Relaxed structures: AgGa2AsSe2

Films of AgGa2AsSe2 with (100) faces were cut to different thicknesses. Each has the bulk's composition, and bare surfaces. Indices refer to the conventional cell of the ordered crystal (I-4m2). The in-plane lattice was held at the bulk's, and all atoms relaxed.

AgGa2AsSe2 (I-4m2), relaxed in r2SCAN+D4:
{"group": "I-4m2", "cell": {"a": 3.966, "c": 18.233}, "sites": [["Ag", "2a", 0, 0, 0], ["As", "2c", 0, 0.5, 0.25], ["Ga", "4e", 0, 0, 0.3272], ["Se", "4f", 0, 0.5, 0.5948]]}

The (100) surface of AgGa2AsSe2 (I-4m2), 4.0 Å film, relaxed in r2SCAN:
12
Lattice="3.9856 0 0 0 18.3046 0 0 0 14.9931" pbc="T T F"
Se 0 16.476 5.917
Se 0 10.499 6.292
As 0 4.445 6.694
Ga 1.993 15.41 6.81
Ga 0 12.483 7.413
Ag 0 0.177 7.534
Ag 1.993 9.329 7.459
Ga 1.993 3.331 7.581
Ga 0 6.258 8.183
As 1.993 13.597 8.299
Se 1.993 1.346 8.701
Se 1.993 7.324 9.076

The (100) surface of AgGa2AsSe2 (I-4m2), 4.0 Å film, relaxed in PBEsol:
12
Lattice="3.9861 0 0 0 17.994 0 0 0 14.9931" pbc="T T F"
Se 0 16.214 5.912
Se 0 10.283 6.324
As 0 4.382 6.622
Ga 1.993 15.17 6.842
Ag 0 0.159 7.539
Ga 1.993 3.276 7.533
Ag 1.993 9.156 7.454
Ga 0 12.273 7.46
Ga 0 6.173 8.151
As 1.993 13.379 8.371
Se 1.993 1.287 8.669
Se 1.993 7.217 9.081

The (100) surface of AgGa2AsSe2 (I-4m2), 4.0 Å film, relaxed in r2SCAN+D4:
12
Lattice="3.9665 0 0 0 18.232 0 0 0 14.9931" pbc="T T F"
Se 0 16.406 5.91
Se 0 10.463 6.282
As 0 4.433 6.671
Ga 1.983 15.349 6.819
Ga 0 12.435 7.425
Ag 0 0.168 7.535
Ag 1.983 9.284 7.458
Ga 1.983 3.319 7.568
Ga 0 6.233 8.174
As 1.983 13.549 8.322
Se 1.983 1.347 8.711
Se 1.983 7.29 9.083

The (100) surface of AgGa2AsSe2 (I-4m2), 6.0 Å film, relaxed in r2SCAN:
18
Lattice="3.9856 0 0 0 18.3046 0 0 0 16.9862" pbc="T T F"
Se 0 16.551 6.151
As 0 4.524 6.281
Se 0 10.984 6.407
Ga 1.993 3.341 6.939
Ga 1.993 15.439 6.947
Ag 1.993 9.438 7.05
Se 1.993 1.447 8.493
Ga 0 5.72 8.493
Se 1.993 7.219 8.493
Ga 0 12.052 8.493
As 1.993 13.613 8.493
Ag 0 17.867 8.493
Ag 1.993 9.438 9.936
Ga 1.993 3.341 10.048
Ga 1.993 15.439 10.039
Se 0 10.984 10.579
As 0 4.524 10.706
Se 0 16.551 10.835

The (100) surface of AgGa2AsSe2 (I-4m2), 6.0 Å film, relaxed in PBEsol:
18
Lattice="3.9861 0 0 0 17.994 0 0 0 16.9862" pbc="T T F"
Se 0 16.344 6.147
As 0 4.436 6.277
Se 0 10.74 6.405
Ga 1.993 3.258 6.974
Ga 1.993 15.273 6.99
Ag 1.993 9.276 7.051
Se 1.993 1.333 8.493
Ga 0 5.597 8.493
Se 1.993 7.121 8.493
Ga 0 11.846 8.493
As 1.993 13.381 8.493
Ag 0 17.51 8.493
Ag 1.993 9.276 9.935
Ga 1.993 3.258 10.013
Ga 1.993 15.273 9.997
Se 0 10.74 10.581
As 0 4.436 10.709
Se 0 16.344 10.839

The (100) surface of AgGa2AsSe2 (I-4m2), 6.0 Å film, relaxed in r2SCAN+D4:
18
Lattice="3.9665 0 0 0 18.232 0 0 0 16.9862" pbc="T T F"
Se 0 16.496 6.144
As 0 4.505 6.28
Se 0 10.95 6.403
Ga 1.983 3.319 6.942
Ga 1.983 15.387 6.949
Ag 1.983 9.395 7.047
Se 1.983 1.429 8.493
Ga 0 5.692 8.493
Se 1.983 7.193 8.493
Ga 0 12.005 8.493
As 1.983 13.563 8.493
Ag 0 17.777 8.493
Ag 1.983 9.395 9.939
Ga 1.983 3.319 10.044
Ga 1.983 15.387 10.037
Se 0 10.95 10.584
As 0 4.505 10.706
Se 0 16.496 10.843

The (100) surface of AgGa2AsSe2 (I-4m2), 8.0 Å film, relaxed in r2SCAN:
24
Lattice="3.9856 0 0 0 18.3046 0 0 0 18.9792" pbc="T T F"
As 0 4.196 6.088
Se 0 11.19 6.348
Se 0 16.673 6.527
Ga 1.993 3.152 6.995
Ag 1.993 9.696 7.084
Ga 1.993 15.556 7.306
Se 1.993 7.228 7.937
Ga 0 5.76 7.983
Ga 0 12.299 8.373
Se 1.993 1.513 8.73
As 1.993 13.72 8.808
Ag 0 17.997 8.934
Ag 1.993 8.845 10.045
As 0 4.567 10.171
Se 0 10.665 10.249
Ga 1.993 3.147 10.606
Ga 1.993 14.913 10.997
Se 0 16.38 11.042
Ga 0 6.404 11.673
Ag 0 0.544 11.896
Ga 0 12.304 11.984
Se 1.993 7.521 12.453
Se 1.993 2.037 12.631
As 1.993 13.348 12.891

The (100) surface of AgGa2AsSe2 (I-4m2), 8.0 Å film, relaxed in PBEsol:
24
Lattice="3.9861 0 0 0 17.994 0 0 0 18.9792" pbc="T T F"
As 0 4.068 6.109
Se 0 10.919 6.323
Se 0 16.529 6.534
Ga 1.993 3.043 7.048
Ag 1.993 9.542 7.124
Ga 1.993 15.43 7.335
Se 1.993 7.105 7.943
Ga 0 5.631 8.004
Ga 0 12.098 8.33
Se 1.993 1.429 8.816
As 1.993 13.508 8.759
Ag 0 17.658 8.936
Ag 1.993 8.661 10.043
As 0 4.512 10.221
Se 0 10.426 10.163
Ga 1.993 3.101 10.649
Ga 1.993 14.628 10.975
Se 0 16.102 11.036
Ga 0 6.433 11.644
Ag 0 0.545 11.855
Ga 0 12.04 11.931
Se 1.993 7.532 12.446
Se 1.993 1.922 12.657
As 1.993 13.065 12.87

The (100) surface of AgGa2AsSe2 (I-4m2), 8.0 Å film, relaxed in r2SCAN+D4:
24
Lattice="3.9665 0 0 0 18.232 0 0 0 18.9792" pbc="T T F"
As 0 4.153 6.086
Se 0 11.167 6.342
Se 0 16.628 6.539
Ga 1.983 3.115 7.006
Ag 1.983 9.671 7.095
Ga 1.983 15.513 7.329
Se 1.983 7.197 7.911
Ga 0 5.729 7.966
Ga 0 12.26 8.373
Se 1.983 1.495 8.752
As 1.983 13.675 8.822
Ag 0 17.906 8.954
Ag 1.983 8.79 10.025
As 0 4.559 10.157
Se 0 10.611 10.227
Ga 1.983 3.144 10.606
Ga 1.983 14.845 11.013
Se 0 16.313 11.068
Ga 0 6.397 11.65
Ag 0 0.555 11.884
Ga 0 12.231 11.974
Se 1.983 7.512 12.44
Se 1.983 2.051 12.637
As 1.983 13.269 12.893

The (100) surface of AgGa2AsSe2 (I-4m2), 10.0 Å film, relaxed in r2SCAN:
30
Lattice="3.9856 0 0 0 18.3046 0 0 0 20.9723" pbc="T T F"
Se 0 16.533 6.038
As 0 4.533 6.28
Se 0 10.987 6.481
Ga 1.993 15.463 6.885
Ga 1.993 3.392 7.014
Ag 1.993 9.559 7.3
Ag 0 18.056 8.23
Ga 0 5.816 8.399
Ga 0 12.25 8.426
Se 1.993 1.522 8.528
Se 1.993 7.261 8.456
As 1.993 13.728 8.526
Ga 1.993 3.008 10.486
As 0 4.453 10.486
Ag 1.993 9.072 10.486
Se 0 10.928 10.486
Ga 1.993 15.167 10.486
Se 0 16.624 10.486
Se 1.993 1.522 12.444
As 1.993 13.728 12.446
Se 1.993 7.261 12.516
Ga 0 12.25 12.546
Ga 0 5.816 12.573
Ag 0 18.056 12.743
Ag 1.993 9.559 13.672
Ga 1.993 3.392 13.958
Ga 1.993 15.463 14.087
Se 0 10.987 14.491
As 0 4.533 14.692
Se 0 16.533 14.934

The (100) surface of AgGa2AsSe2 (I-4m2), 10.0 Å film, relaxed in PBEsol:
30
Lattice="3.9861 0 0 0 17.994 0 0 0 20.9723" pbc="T T F"
Se 0 16.341 6.015
As 0 4.452 6.285
Se 0 10.741 6.497
Ga 1.993 15.309 6.915
Ga 1.993 3.311 7.038
Ag 1.993 9.416 7.356
Ag 0 17.704 8.232
Ga 0 5.708 8.414
Ga 0 12.045 8.427
Se 1.993 1.414 8.524
Se 1.993 7.157 8.495
As 1.993 13.515 8.509
Ga 1.993 2.896 10.486
As 0 4.339 10.486
Ag 1.993 8.935 10.486
Se 0 10.714 10.486
Ga 1.993 14.918 10.486
Se 0 16.376 10.486
Se 1.993 1.414 12.448
Se 1.993 7.157 12.477
Ga 0 12.045 12.546
As 1.993 13.515 12.464
Ga 0 5.708 12.558
Ag 0 17.704 12.74
Ag 1.993 9.416 13.616
Ga 1.993 3.311 13.934
Ga 1.993 15.309 14.057
Se 0 10.741 14.475
As 0 4.452 14.688
Se 0 16.341 14.957

The (100) surface of AgGa2AsSe2 (I-4m2), 10.0 Å film, relaxed in r2SCAN+D4:
30
Lattice="3.9665 0 0 0 18.232 0 0 0 20.9723" pbc="T T F"
Se 0 16.474 6.032
As 0 4.514 6.288
Se 0 10.951 6.485
Ga 1.983 15.41 6.896
Ga 1.983 3.372 7.025
Ag 1.983 9.526 7.33
Ag 0 17.97 8.229
Ga 0 5.788 8.408
Ga 0 12.205 8.43
Se 1.983 1.504 8.534
Se 1.983 7.231 8.47
As 1.983 13.682 8.534
Ga 1.983 2.984 10.486
As 0 4.426 10.486
Ag 1.983 9.038 10.486
Se 0 10.887 10.486
Ga 1.983 15.115 10.486
Se 0 16.57 10.486
Se 1.983 1.504 12.439
As 1.983 13.682 12.438
Se 1.983 7.231 12.503
Ga 0 12.205 12.542
Ga 0 5.788 12.564
Ag 0 17.97 12.744
Ag 1.983 9.526 13.643
Ga 1.983 3.372 13.947
Ga 1.983 15.41 14.077
Se 0 10.951 14.487
As 0 4.514 14.684
Se 0 16.474 14.941
